Relaxed structures: Ru3Hf on amorphous SiO2

The learned potential PET-MAD made the oxide and the electrode by melting and quenching. DFT then relaxed the atoms toward forces of 0.1 eV/Å.

A periodic stack of oxide and electrode (Hf19O68Ru58Si34), relaxed in r2SCAN:
179
Lattice="10.5 0 0 0 10.5 0 0 0 26.2335" pbc="T T T"
Si 5.129 2.341 0.005
O 4.657 0.783 0.094
Si 1.97 8.343 0.11
O 3.852 3.306 0.179
O 1.572 6.766 0.163
O 6.12 9.082 0.233
O 8.044 4.451 0.384
Si 4.644 9.718 0.541
O 8.54 10.189 0.493
Si 2.514 3.688 0.983
O 6.278 2.595 1.11
Si 7.462 9.184 1.139
O 8.227 7.756 1.419
O 1.505 9.262 1.351
Si 7.631 3.37 1.56
O 8.824 2.274 1.79
O 1.995 2.379 1.763
O 2.828 4.823 2.095
O 4.384 9.69 2.144
O 6.955 9.625 2.611
O 10.251 0.014 2.711
Si 1.237 9.807 2.871
Si 9.509 1.44 3.029
O 7.268 4.063 3.002
Si 8.404 7.34 2.961
Si 1.729 2.139 3.345
Si 5.486 9.944 3.288
O 9.346 6.047 3.407
O 2.115 0.555 3.514
O 5.688 1.004 3.689
O 0.166 2.375 3.67
O 4.784 4.225 3.719
Si 3.238 4.661 3.657
O 6.945 7.119 3.677
O 1.597 8.479 3.739
O 9.246 8.31 4.02
O 8.38 1.239 4.14
O 2.485 3.293 4.23
Si 6.267 4.058 4.301
O 2.931 6.095 4.343
O 5.1 9.148 4.621
Si 6.901 1.26 4.747
Si 9.734 6.92 4.787
Si 2.097 7.411 4.883
O 6.589 2.769 5.247
Si 6.944 6.751 5.255
O 6.383 5.268 5.375
O 0.679 6.724 5.387
O 6.921 0.018 5.798
O 8.508 6.63 5.87
O 2.838 8.167 6.061
Si 5.623 9.431 6.206
O 6.374 7.842 6.317
Ru 0.503 0.313 7.396
Hf 2.251 2.227 7.496
Hf 9.109 1.95 7.811
Hf 2.673 9.219 7.756
Ru 4.841 0.225 8.038
Ru 7.679 10.245 8.048
Hf 8.014 7.372 8.062
Ru 10.382 8.457 8.053
Ru 10.309 4.045 8.445
Ru 0.628 6.286 8.538
Ru 2.673 4.522 8.857
Ru 4.441 2.561 9.038
Ru 5.115 5.29 9.03
Ru 3.079 6.989 9.155
Ru 7.807 4.658 9.326
Hf 5.342 8.718 9.614
Ru 1.281 2.172 9.767
Hf 10.09 10.314 9.815
Hf 6.871 1.205 10.052
Ru 9.154 6.918 10.252
Ru 9.163 2.7 10.41
Ru 3.787 0.605 10.501
Ru 7.867 9.116 10.54
Ru 6.639 6.478 10.656
Ru 1.089 7.394 10.707
Hf 0.709 4.665 10.903
Ru 3.087 8.841 11.048
Ru 5.783 3.828 11.066
Ru 3.227 3.162 11.182
Hf 3.824 5.773 11.377
Ru 1.518 0.374 11.582
Ru 8.572 4.857 11.806
Ru 8.934 0.628 12.146
Ru 10.285 8.92 12.297
Ru 5.013 7.882 12.357
Ru 4.927 1.47 12.499
Ru 6.518 9.985 12.578
Ru 7.9 7.623 12.659
Ru 10.309 2.868 12.829
Hf 7.394 2.591 12.881
Ru 10.252 6.49 12.988
Ru 2.123 7.534 13.109
Ru 1.924 4.732 13.209
Ru 2.416 2.016 13.305
Hf 6.563 5.508 13.406
Ru 4.432 3.806 13.521
Ru 0.453 0.446 13.825
Hf 3.624 9.832 13.786
Ru 8.447 9.601 14.27
Hf 3.934 6.375 14.632
Ru 6.237 8.285 14.65
Ru 0.428 8.615 14.747
Ru 8.992 1.629 14.812
Ru 6.483 0.651 14.978
Ru 4.201 1.864 15.135
Hf 9.143 4.424 15.104
Ru 0.935 6.1 15.219
Ru 8.738 7.264 15.195
Ru 6.56 3.229 15.313
Hf 1.703 3.397 15.468
Ru 6.619 5.975 16.126
Ru 2.525 8.139 16.071
Hf 1.697 0.336 16.314
Ru 4.479 9.81 16.348
Ru 4.406 4.136 16.394
Ru 9.612 10.083 16.591
Hf 7.164 9.286 16.915
Ru 10.232 2.399 17.006
Ru 4.862 7.329 16.973
Ru 7.9 1.526 17.062
Ru 2.726 5.726 17.131
Ru 5.399 1.467 17.255
Hf 0.132 7.806 17.334
Ru 0.416 4.858 17.411
Ru 8.755 5.791 17.399
Ru 2.926 2.333 17.47
Hf 6.767 3.987 17.778
O 2.936 0.086 20.085
O 4.377 5.463 20.136
O 3.048 2.929 20.153
O 7.576 1.276 20.288
O 4.644 8.231 20.31
O 5.572 3.176 20.533
O 9.649 9.985 20.575
O 5.283 0.457 20.75
Si 4.148 3.979 20.795
Si 4.181 9.743 20.755
Si 2.617 1.515 20.856
O 1.015 1.521 21.04
Si 6.21 1.765 21.03
Si 4.609 6.784 21.104
Si 8.304 0.171 21.234
Si 0.067 0.37 21.636
O 7.209 9.691 21.934
O 5.951 6.41 22.009
O 3.345 6.774 22.141
O 9.225 1 22.342
O 3.419 1.522 22.299
O 3.701 4.239 22.347
O 3.723 9.478 22.298
O 6.702 2.074 22.55
O 0.873 9.956 22.68
Si 3.815 0.263 23.279
Si 3.365 5.575 23.25
Si 6.612 9.566 23.465
Si 6.021 6.582 23.665
O 5.384 0.146 23.78
O 5.91 8.178 23.792
Si 7.126 2.571 24.03
O 8.097 3.865 23.986
O 1.971 5.527 24.064
O 4.662 5.856 24.217
O 7.995 9.645 24.304
Si 1.13 10.161 24.263
O 2.628 0.317 24.4
O 7.319 6.154 24.556
O 5.72 2.799 24.799
O 10.367 0.444 24.928
O 7.962 1.579 24.988
O 1.186 8.737 24.983
Si 8.379 5.019 25.104
O 9.932 5.565 25.082
Si 8.781 0.228 25.216
Si 1.042 5.559 25.417
O 3.551 8.715 26.12
O 1.357 4.191 26.216

A periodic stack of oxide and electrode (Hf19O68Ru58Si34), relaxed in r2SCAN:
179
Lattice="10.5 0 0 0 10.5 0 0 0 27.0817" pbc="T T T"
O 3.477 0.192 0.143
O 1.168 5.93 0.26
O 2.633 3.756 0.614
Si 6.581 8.02 0.922
O 5.17 8.788 0.894
O 7.773 9.089 1.121
O 9.956 7.705 1.192
Si 4.143 9.928 1.381
Si 0.369 6.428 1.581
O 9.967 10.368 1.813
O 1.611 1.571 1.871
Si 9.184 8.954 1.897
Si 2.437 2.982 2.053
O 6.52 6.899 2.123
O 2.904 9.118 2.053
O 9.989 5.178 2.172
O 4.934 0.513 2.282
Si 0.252 1.039 2.624
O 1.392 6.985 2.716
O 9.891 2.436 2.824
O 3.816 2.725 2.846
O 3.981 6.798 2.84
O 1.544 3.909 3.042
Si 2.728 7.827 3.012
Si 10.429 3.948 3.166
Si 5.466 7.205 3.32
O 8.838 8.548 3.417
Si 4.588 1.469 3.547
O 5.591 8.823 3.683
O 0.636 0.313 4.023
O 5.838 2.018 4.419
O 3.617 0.584 4.506
O 2.733 8.43 4.507
O 9.992 4.34 4.671
O 5.745 6.83 4.909
Si 8.785 8.168 4.975
O 7.416 4.061 5.051
O 8.67 6.557 5.138
Si 5.87 8.469 5.285
Si 3.252 9.739 5.328
Si 8.707 4.959 5.442
Si 0.419 10.264 5.542
O 10.131 8.815 5.61
Si 6.609 2.755 5.672
O 7.42 8.81 5.652
O 4.657 9.24 6.075
O 9.974 0.844 6.243
O 1.919 10.108 6.196
O 7.64 1.709 6.37
O 5.565 3.295 6.789
O 8.942 4.826 7.053
Si 8.736 0.958 7.373
Ru 1.627 5.682 7.605
Ru 5.775 4.896 8.07
Hf 10.377 3.914 8.309
Hf 8.099 6.195 8.574
Ru 5.662 7.571 8.553
Ru 3.723 6.057 8.658
Ru 4.998 2.427 8.785
Ru 2.765 3.604 8.842
Ru 0.038 7.22 8.761
Ru 8.851 9.39 8.757
Ru 2.878 8.42 9.181
Ru 10.081 1.246 9.283
Ru 2.299 0.893 9.37
Ru 0.653 9.467 9.703
Hf 4.837 10.362 9.703
Ru 7.439 0.987 9.78
Ru 7.234 3.56 9.771
Ru 6.975 8.625 10.232
Ru 4.788 4.373 10.376
Hf 1.637 6.027 10.395
Ru 1.048 3.117 10.584
Ru 9.518 4.956 10.551
Ru 3.547 2.331 11.029
Hf 4.588 7.23 11.016
Ru 6.862 5.794 11.142
Ru 9.125 2.523 11.159
Hf 9.39 7.538 11.272
Ru 9.07 10.174 11.278
Ru 2.652 9.093 11.554
Hf 1.1 0.8 11.899
Hf 6.248 2.313 11.868
Ru 2.717 4.46 12.154
Ru 6.572 10.149 12.182
Ru 4.156 0.361 12.301
Ru 0.449 5.857 12.912
Hf 8.376 4.593 13.145
Ru 2.77 6.999 13.134
Ru 0.536 8.696 13.054
Hf 6.894 7.414 13.16
Ru 8.498 1.54 13.274
Hf 5.082 4.841 13.271
Ru 0.484 3.198 13.411
Ru 4.676 8.588 13.594
Ru 2.937 2.208 13.774
Ru 8.551 9.545 13.768
Ru 2.69 10.095 14.29
Ru 9.196 7.066 14.365
Ru 2.312 4.763 14.533
Hf 5.508 0.654 14.629
Ru 6.793 3.028 14.69
Hf 0.284 0.452 14.796
Ru 10.325 5.042 15.351
Ru 4.241 6.47 15.39
Hf 1.419 7.461 15.353
Ru 9.352 2.68 15.451
Ru 6.56 5.57 15.488
Ru 6.827 8.533 15.514
Ru 4.335 3.56 15.649
Ru 7.858 0.579 15.94
Ru 1.369 2.974 16
Ru 9.542 8.859 16.113
Ru 4.054 9.014 16.114
Hf 3.035 1.145 16.622
Ru 7.837 3.812 17.039
Ru 1.472 9.545 16.96
Ru 5.923 2.332 17.102
Ru 2.458 5.169 17.095
Hf 8.447 6.489 17.105
Ru 5.747 10.405 17.271
Hf 9.858 0.946 17.631
Ru 5.838 7.443 17.584
Ru 10.288 4.249 17.809
Ru 0.459 6.836 17.758
Hf 5.106 5.03 17.913
Ru 7.8 9.141 17.885
Hf 3.092 7.525 18.002
Ru 10.107 8.971 18.674
O 0.141 2.218 18.944
Si 9.783 4.784 20.079
O 8.134 4.719 20.431
Si 0.588 2.268 20.485
O 2.212 2.314 20.531
O 5.544 5.712 20.505
O 4.574 0.902 20.79
O 10.063 8.744 20.91
O 10.273 6.117 20.982
O 10.415 3.592 21.084
O 0.09 0.896 21.204
Si 7.116 5.688 21.174
Si 3.596 2.153 21.294
O 4.407 3.538 21.323
O 7.863 7.12 21.377
Si 9.479 7.337 21.606
Si 4.957 4.926 21.903
Si 10.354 10.021 21.955
Si 4.492 0.254 22.303
O 3.75 9.315 22.41
O 6.467 5.007 22.545
O 3.446 1.467 22.787
O 1.143 9.61 22.848
O 8.95 9.996 22.799
O 3.862 5.512 22.923
O 5.868 0.3 23.149
O 9.7 7.591 23.217
Si 2.527 9.063 23.48
O 2.448 7.49 23.858
Si 8.801 8.777 23.905
O 7.368 8.059 24.096
O 10.147 1.634 24.278
Si 3.521 6.345 24.292
O 4.9 7.086 24.728
Si 6.029 0.47 24.769
O 2.928 9.868 24.811
O 7.507 1.07 25.117
Si 6.177 7.956 25.193
O 9.264 9.619 25.234
Si 9.109 0.77 25.28
O 4.744 1.327 25.284
O 2.905 5.363 25.448
O 5.815 9.515 25.447
O 2.046 1.653 25.615
Si 0.53 2.193 25.586
Si 3.303 0.656 25.714
O 0.736 3.787 25.838
O 9.904 1.446 26.577
Si 1.891 4.701 26.57
O 6.74 7.302 26.562

A periodic stack of oxide and electrode (Hf19O68Ru58Si34), relaxed in r2SCAN:
179
Lattice="10.5 0 0 0 10.5 0 0 0 27.2688" pbc="T T T"
Si 3.097 5.38 0.024
O 0.926 2.026 0.131
Si 1.728 9.516 0.361
O 1.554 5.506 0.542
Si 0.485 6.73 0.584
O 1.297 8.079 0.904
Si 4.05 2.875 1.149
O 3.992 4.508 1.076
O 6.348 8.394 1.271
O 1.786 0.037 1.609
Si 1.396 1.612 1.639
O 5.356 2.227 1.838
O 9.879 6.638 1.751
O 2.737 2.433 2
O 7.123 0.213 2.337
Si 6.892 9.107 2.615
O 0.201 1.863 2.701
Si 6.33 1.522 2.92
O 8.312 8.405 3.054
Si 9.457 7.255 3.183
O 7.272 2.729 3.486
O 5.69 8.925 3.71
O 8.901 5.973 3.999
O 0.285 7.714 4.03
O 5.557 0.912 4.2
Si 0.038 2.212 4.278
O 0.134 3.845 4.382
Si 4.958 9.991 4.713
O 3.337 10.302 4.686
O 2.553 6.495 4.947
O 1.238 1.45 5.024
O 9.102 1.803 4.969
Si 7.794 2.809 5.033
Si 9.658 4.979 5.01
Si 1.122 7.178 5.325
O 3.659 2.337 5.517
O 4.66 4.712 5.546
Si 2.697 1.032 5.555
O 8.423 4.177 5.684
O 6.437 2.642 5.921
O 0.132 5.914 5.983
Si 3.639 5.891 6.061
Si 4.851 3.225 6.226
O 5.263 9.568 6.235
O 1.278 8.283 6.464
O 4.544 7.133 6.558
O 2.544 0.606 7.133
O 2.704 5.176 7.159
Si 4.991 8.45 7.459
Hf 0.965 5.226 8.117
Hf 1.793 9.355 8.097
Ru 5.85 2.46 8.203
Hf 3.063 2.016 8.722
Ru 7.385 6.084 9.065
Ru 5.352 0.334 9.184
Hf 8.475 3.316 9.202
Ru 6.539 8.628 9.212
Ru 10.376 0.508 9.251
Hf 9.339 8.444 9.263
Ru 0.584 2.977 9.362
Ru 7.798 0.574 9.548
Ru 5.516 4.264 9.633
Ru 3.831 8.712 9.587
Ru 1.326 7.074 9.892
Ru 3.31 5.542 10.097
Ru 9.6 5.779 10.081
Ru 5.408 6.698 10.462
Ru 1.4 9.438 10.996
Ru 3.616 0.37 11.07
Ru 3.564 3.013 11.104
Hf 6.27 2.227 11.162
Ru 7.849 7.492 11.24
Ru 7.45 4.801 11.286
Hf 1.271 4.611 11.44
Ru 9.178 10.101 11.399
Hf 1.059 1.437 11.455
Ru 8.973 2.513 11.666
Hf 6.106 9.722 11.781
Hf 3.041 7.502 12.07
Hf 10.296 7.591 12.317
Hf 4.748 4.677 12.927
Ru 5.608 7.38 12.854
Ru 9.665 4.755 13.004
Ru 4.944 1.515 13.231
Ru 7.886 0.863 13.33
Ru 2.445 0.297 13.44
Ru 2.578 3.09 13.396
Hf 7.586 5.944 13.649
Ru 8.049 8.811 13.599
Ru 7.281 3.284 13.731
Ru 10.25 10.434 13.684
Ru 1.479 5.767 13.849
Ru 4.404 9.35 14.079
Ru 1.666 8.44 14.207
Hf 0.249 2.541 14.333
Ru 3.853 6.675 14.762
Ru 9.801 7.028 14.857
Ru 6.304 10.384 15.076
Hf 3.672 1.62 15.548
Ru 2.77 4.464 15.61
Ru 5.395 4.501 15.678
Hf 6.403 7.514 15.741
Ru 1.205 0.005 15.795
Ru 8.853 1.49 15.835
Ru 8.118 4.555 15.872
Ru 0.033 4.753 15.889
Ru 9.464 9.247 15.89
Ru 6.503 2.339 16.084
Ru 1.664 6.752 16.209
Hf 3.648 8.799 16.622
Ru 1.129 2.398 16.935
Ru 4.083 6.011 17.316
Ru 7.572 9.697 17.323
Ru 5.23 0.57 17.42
Hf 9.267 6.849 17.487
Ru 3.635 3.18 17.686
Ru 6.697 5.471 17.727
Ru 0.988 8.928 17.721
Ru 10.076 0.393 17.83
Ru 2.727 0.514 17.845
Ru 1.685 4.765 17.855
Hf 9.435 3.299 18.021
Ru 6.184 7.928 18.111
Ru 7.566 1.472 18.276
Ru 5.907 3.389 18.362
Ru 0.955 6.909 18.846
O 6.723 2.477 20.021
Si 9.763 1.009 20.088
O 10.167 2.773 20.226
O 0.403 0.049 20.881
O 0.615 7.674 21.003
O 1.022 4.986 21.13
O 8.529 0.996 21.199
O 5.965 0.249 21.314
Si 6.992 1.533 21.295
Si 0.161 3.621 21.523
Si 0.409 9.19 21.743
Si 1.143 6.405 21.941
O 2.645 6.816 22.385
O 4.283 8.934 22.418
O 9.452 9.04 22.39
O 1.048 2.629 22.455
O 9.434 4.158 22.471
Si 5.565 9.89 22.631
O 6.801 2.274 22.748
O 1.654 9.197 22.801
O 6.847 8.966 23.024
Si 2.971 8.266 23.079
O 0.203 6.283 23.259
Si 8.368 9.133 23.555
O 5.216 0.483 23.798
Si 9.901 4.971 23.814
Si 5.982 1.901 24.098
Si 1.128 2.633 24.077
O 8.476 0.039 24.339
O 2.639 2.454 24.547
O 5.045 3.145 24.525
O 0.46 4.023 24.595
O 8.727 7.983 24.598
O 3.193 8.023 24.659
O 0.351 1.421 24.782
O 8.724 5.415 24.819
O 6.832 1.652 25.457
Si 3.741 3.152 25.473
Si 8.801 6.807 25.664
Si 7.93 0.531 25.782
O 3.22 4.632 25.856
O 5.427 8.392 25.996
Si 3.847 8.164 26.126
Si 0.136 1.079 26.34
O 10.221 6.823 26.436
O 7.481 9.754 26.648
O 0.613 10.048 26.579
O 9.073 1.247 26.655
O 7.582 7.039 26.695
O 3.984 2.35 26.873
O 3.163 9.412 26.896
Si 6.71 8.384 26.97
O 3.664 6.858 27.055

A periodic stack of oxide and electrode (Hf19O68Ru58Si34), relaxed in r2SCAN:
179
Lattice="10.5 0 0 0 10.5 0 0 0 26.4348" pbc="T T T"
O 3.431 8.983 0.049
Si 7.37 4.26 0.128
O 6.099 5.25 0.22
O 0.097 2.927 0.649
O 8.747 4.938 0.631
Si 4.571 5.634 0.598
O 2.683 2.28 0.838
O 8.29 9.232 0.833
O 7.173 2.975 1.091
O 0.714 5.455 1.22
Si 10.07 4.313 1.308
O 4.46 7.02 1.45
Si 3.405 8.251 1.516
O 3.997 4.479 1.558
O 1.915 7.717 1.838
Si 3.619 2.975 1.959
O 4.993 2.134 2.138
Si 0.736 6.716 2.243
O 9.792 7.469 2.22
Si 9.019 8.899 2.228
Si 6.5 2.592 2.492
O 10.129 10.001 2.617
O 3.753 9.275 2.722
O 9.788 4.074 2.901
O 7.415 1.453 3.227
O 7.823 9.01 3.334
O 2.834 3.075 3.357
O 6.47 3.844 3.566
O 0.953 6.002 3.703
O 1.253 1.063 3.829
O 7.189 6.491 3.791
Si 0.171 10.386 4.103
Si 0.022 4.748 4.191
Si 4.259 9.583 4.223
O 4.886 0.58 4.303
Si 6.978 8.053 4.304
Si 1.893 2.401 4.471
O 5.463 8.524 4.54
Si 8.073 1.338 4.712
O 9.472 0.666 4.874
O 0.848 3.575 4.935
O 0.559 9.123 4.996
O 9.396 5.437 5.144
Si 6.725 3.68 5.159
Si 7.971 6.154 5.208
O 8.123 2.852 5.353
O 3.121 9.646 5.408
O 7.035 0.601 5.746
Si 5.508 1.157 5.679
O 2.759 1.895 5.728
O 5.522 2.778 5.736
O 7.8 7.699 5.722
O 6.961 5.076 6.001
Si 2.904 0.503 6.595
Hf 1.436 8.609 6.793
O 4.628 0.574 6.884
Hf 8.394 1.793 8.368
Hf 7.134 5.242 8.441
Ru 1.844 0.004 8.498
Ru 5.95 7.819 8.678
Ru 9.754 9.879 8.735
Ru 3.527 7.98 8.829
Ru 9.939 5.084 8.942
Hf 2.223 5.274 8.911
Ru 8.801 7.449 8.919
Hf 4.443 0.016 8.958
Ru 0.839 7.758 9.115
Ru 2.973 2.518 9.152
Ru 5.225 3.566 9.221
Ru 7.217 9.81 9.226
Ru 0.362 2.004 9.454
Ru 4.896 5.936 10.009
Ru 8.705 1.023 10.752
Hf 8.787 3.713 10.803
Ru 0.58 10.201 10.815
Hf 6.067 1.644 10.886
Ru 7.376 6.525 10.899
Ru 2.793 9.276 10.884
Ru 1.239 3.968 10.975
Ru 2.649 6.699 11.029
Ru 8.904 8.895 11.011
Hf 10.284 6.372 11.216
Hf 5.709 8.703 11.212
Ru 2.742 1.544 11.318
Ru 3.779 4.006 11.537
Ru 6.309 4.204 11.576
Ru 0.223 1.886 12.119
Ru 7.204 10.434 12.639
Ru 4.417 0.209 12.691
Ru 0.79 8.252 12.818
Hf 5.278 6.224 12.871
Ru 8.176 7.965 13.101
Ru 3.423 8.232 13.07
Ru 8.072 5.435 13.206
Ru 9.72 10.272 13.203
Ru 1.82 0.135 13.314
Ru 10.223 4.201 13.345
Hf 2.135 5.535 13.29
Ru 2.236 2.915 13.377
Hf 7.851 2.434 13.494
Ru 4.996 2.988 13.55
Ru 5.898 8.883 14.243
Ru 10.121 6.604 14.394
Ru 5.863 0.894 14.827
Hf 0.084 1.998 15.032
Ru 6.337 4.687 15.015
Ru 8.104 10.122 15.128
Ru 3.729 4.369 15.206
Ru 4.524 6.866 15.242
Ru 1.966 7.329 15.246
Hf 3.192 1.425 15.269
Ru 3.62 9.348 15.332
Hf 7.603 7.279 15.587
Hf 0.476 9.469 15.576
Ru 1.173 4.612 15.838
Ru 7.895 2.141 16.13
Hf 8.769 4.618 16.081
Ru 5.471 8.593 16.86
Hf 5.348 3.067 17.038
Ru 6.796 0.267 17.249
Ru 9.777 0.603 17.248
Ru 3.169 5.983 17.194
Hf 0.108 6.808 17.208
Ru 2.599 3.097 17.345
Ru 5.814 6.043 17.268
Ru 4.283 0.373 17.447
Ru 10.292 3.098 17.408
Ru 2.574 8.483 17.452
Ru 8.434 8.908 17.496
Ru 1.783 0.767 17.559
Ru 8.224 6.492 18.054
Ru 0.428 9.137 18.47
O 6.096 4.287 18.552
Si 3.089 3.31 19.629
Si 6.011 4.13 20.159
O 1.993 4.461 20.309
O 2.136 2.098 20.411
O 10.017 3.279 20.53
O 4.538 3.516 20.46
O 7.261 3.153 20.554
O 6.242 5.564 20.948
O 10.307 9.189 20.892
O 8.835 1.028 20.994
Si 1.11 3.25 20.962
Si 8.654 2.641 21.168
O 8.435 7.059 21.154
Si 9.483 8.073 21.841
Si 9.638 10.439 21.837
Si 7.152 6.417 21.976
O 1.076 3.149 22.575
O 8.7 9.32 22.593
O 6.432 7.661 22.749
O 8.562 2.932 22.759
O 10.411 7.315 22.927
O 0.097 0.608 22.96
O 7.761 5.446 23.104
O 2.141 5.323 23.447
Si 1.079 4.151 23.806
Si 8.511 4.184 23.767
O 4.798 9.572 23.994
O 10.04 4.588 24.132
O 3.095 7.661 24.108
Si 6.12 8.559 24.064
Si 0.317 0.175 24.524
Si 0.189 7.752 24.485
O 0.939 9.19 24.496
Si 2.532 6.273 24.682
O 7.234 9.432 24.791
Si 4.051 8.556 25.044
O 7.639 3.76 25.055
O 1.726 3.583 25.167
O 5.424 7.643 25.247
O 9.418 0.112 25.327
O 1.085 6.699 25.304
O 9.291 7.918 25.268
O 1.264 1.114 25.404
Si 8.546 9.301 25.681
O 3.564 5.683 25.763
Si 1.434 2.459 26.273

A periodic stack of oxide and electrode (Hf19O68Ru58Si34), relaxed in r2SCAN:
179
Lattice="10.5 0 0 0 10.5 0 0 0 27.3174" pbc="T T T"
O 5.865 5.053 0.017
O 3.922 9.092 0.208
Si 1.025 6.521 0.371
O 7.536 0.236 0.465
O 1.374 2.266 0.526
Si 0.589 3.7 0.516
O 1.508 5.012 0.74
O 0.988 10.14 0.812
Si 5.791 5.935 1.352
O 4.405 6.796 1.45
O 7.17 6.873 1.537
O 1.056 7.561 1.605
Si 4.122 8.403 1.643
O 9.971 3.803 1.701
Si 7.887 0.363 2.007
Si 1.323 9.098 2.026
O 9.37 0.934 2.291
O 5.436 8.935 2.385
O 2.879 8.982 2.497
O 6.603 1.202 2.571
O 6.154 5.159 2.787
O 7.857 9.505 2.925
Si 7.407 6.218 3.046
Si 9.727 4.219 3.244
O 8.873 5.622 3.34
O 0.456 9.592 3.306
Si 6.526 8.845 3.538
Si 10.299 0.545 3.6
O 0.998 1.627 3.827
O 8.772 3.119 3.927
Si 6.032 1.152 4.056
O 0.658 4.212 4.062
O 6.936 7.394 4.115
O 4.639 1.929 4.185
O 5.8 9.964 4.631
O 9.349 0.666 4.909
Si 1.094 2.859 4.9
O 7.097 1.587 5.116
Si 8.665 2.166 5.243
O 2.592 2.849 5.565
Si 4.095 2.22 5.707
O 10.378 2.671 5.996
O 4.166 0.711 6.353
O 4.173 8.574 6.435
Si 5.104 9.863 6.352
O 5.183 3.128 6.506
O 8.111 3.074 6.549
O 6.5 9.928 7.152
Si 6.593 3.133 7.449
Hf 9.674 3.042 8.053
Hf 3.23 8.128 8.229
Ru 1.831 5.109 8.48
Hf 8.097 10.061 8.57
Ru 1.788 2.497 8.765
Ru 7.339 4.902 8.767
Ru 5.937 7.302 8.813
Ru 0.498 0.119 8.958
Ru 3.17 0.311 9.045
Ru 8.458 7.363 9.028
Ru 0.535 7.997 9.009
Ru 9.935 5.423 9.093
Ru 5.59 9.975 9.226
Ru 3.957 5.692 9.314
Ru 7.144 2.042 9.404
Hf 4.427 2.803 9.629
Ru 1.902 6.636 10.691
Ru 4.34 8.182 10.679
Hf 9.651 1.397 10.773
Ru 8.601 3.834 10.81
Hf 1.048 4.007 10.763
Ru 1.807 9.313 10.801
Hf 6.159 5.51 10.923
Ru 7.031 8.152 10.915
Ru 9.675 9.263 10.872
Ru 1.996 1.337 11.084
Ru 4.386 0.187 11.378
Ru 7.181 0.174 11.399
Hf 9.482 6.709 11.461
Ru 6.018 2.588 11.645
Ru 3.664 4.572 11.668
Ru 0.497 0.173 12.775
Ru 3.478 2.323 12.766
Hf 3.727 6.884 12.813
Ru 0.901 8.099 12.84
Ru 0.501 2.75 13.064
Ru 8.935 4.658 13.07
Ru 0.911 5.496 13.058
Ru 7.136 6.691 13.149
Ru 5.713 8.917 13.18
Hf 8.129 2.085 13.311
Hf 8.595 9.329 13.41
Ru 5.597 0.94 13.57
Hf 5.701 4.244 13.662
Hf 3.071 9.797 13.731
Hf 2.663 4.297 14.608
Ru 9.611 6.834 14.569
Ru 1.921 1.394 14.764
Ru 1.944 7.031 14.927
Ru 9.94 1.212 15.042
Ru 4.966 6.73 15.11
Ru 4.275 1.922 15.382
Ru 7.537 5.141 15.396
Ru 7.28 7.878 15.394
Hf 9.998 3.937 15.543
Ru 7.005 2.38 15.652
Hf 0.579 9.194 15.802
Hf 5.569 9.896 15.84
Ru 8.264 10.21 16.035
Ru 5.029 4.142 16.266
Ru 3.432 8.505 16.453
Ru 0.747 5.932 16.761
Ru 3.039 0.315 16.902
Ru 3.24 5.987 16.977
Ru 9.126 7.62 17.02
Ru 0.821 1.158 17.185
Ru 2.514 3.408 17.161
Ru 8.868 2.013 17.363
Hf 6.138 6.489 17.488
Ru 7.031 3.896 17.816
Ru 9.043 5.244 17.81
Ru 6.688 0.868 17.857
Ru 4.711 2.146 17.863
Ru 7.068 8.938 17.995
Ru 0.304 3.36 18.146
Ru 4.39 4.534 18.611
Hf 9.44 10.048 18.551
Si 10.413 5.641 19.69
O 0.806 4.184 20.125
O 0.905 6.925 20.066
O 9.218 9.928 20.528
O 9.194 5.603 20.816
O 1.276 1.681 21.336
O 1.818 9.229 21.283
Si 1.612 7.567 21.387
Si 0.921 3.29 21.523
O 2.933 6.593 21.721
Si 1.403 0.172 22.06
Si 8.836 4.73 22.124
Si 9.048 9.941 22.123
O 9.944 3.512 22.199
O 7.28 4.257 22.231
O 2.099 4.062 22.351
O 7.953 0.532 22.633
O 0.587 7.278 22.598
O 4.636 4.559 22.724
Si 3.133 5.272 22.716
O 8.713 8.454 22.728
O 10.477 10.391 22.766
O 2.475 0.403 23.253
Si 6.071 3.949 23.293
O 8.999 5.796 23.326
Si 9.662 7.274 23.331
O 6.259 2.33 23.587
Si 7.575 1.411 23.934
O 2.727 5.879 24.177
O 8.796 2.39 24.453
O 2.139 8.614 24.499
O 6.253 4.647 24.738
Si 2.548 10.188 24.695
O 9.94 7.476 24.896
Si 2.732 7.207 25.093
O 7.399 0.369 25.173
O 4.1 10.185 25.196
O 4.289 7.531 25.427
O 1.631 0.49 25.769
Si 9.183 2.726 25.995
O 7.8 6.24 26.016
Si 4.66 8.958 26.091
Si 6.985 4.849 26.155
Si 9.047 7.24 26.213
O 10.389 3.768 26.347
O 6.219 8.942 26.343
Si 7.523 9.868 26.43
O 1.958 6.979 26.479
O 7.854 3.516 26.561
O 8.699 8.781 26.596
O 9.774 1.322 26.664
Si 0.817 0.901 27.111
O 9.964 6.511 27.309
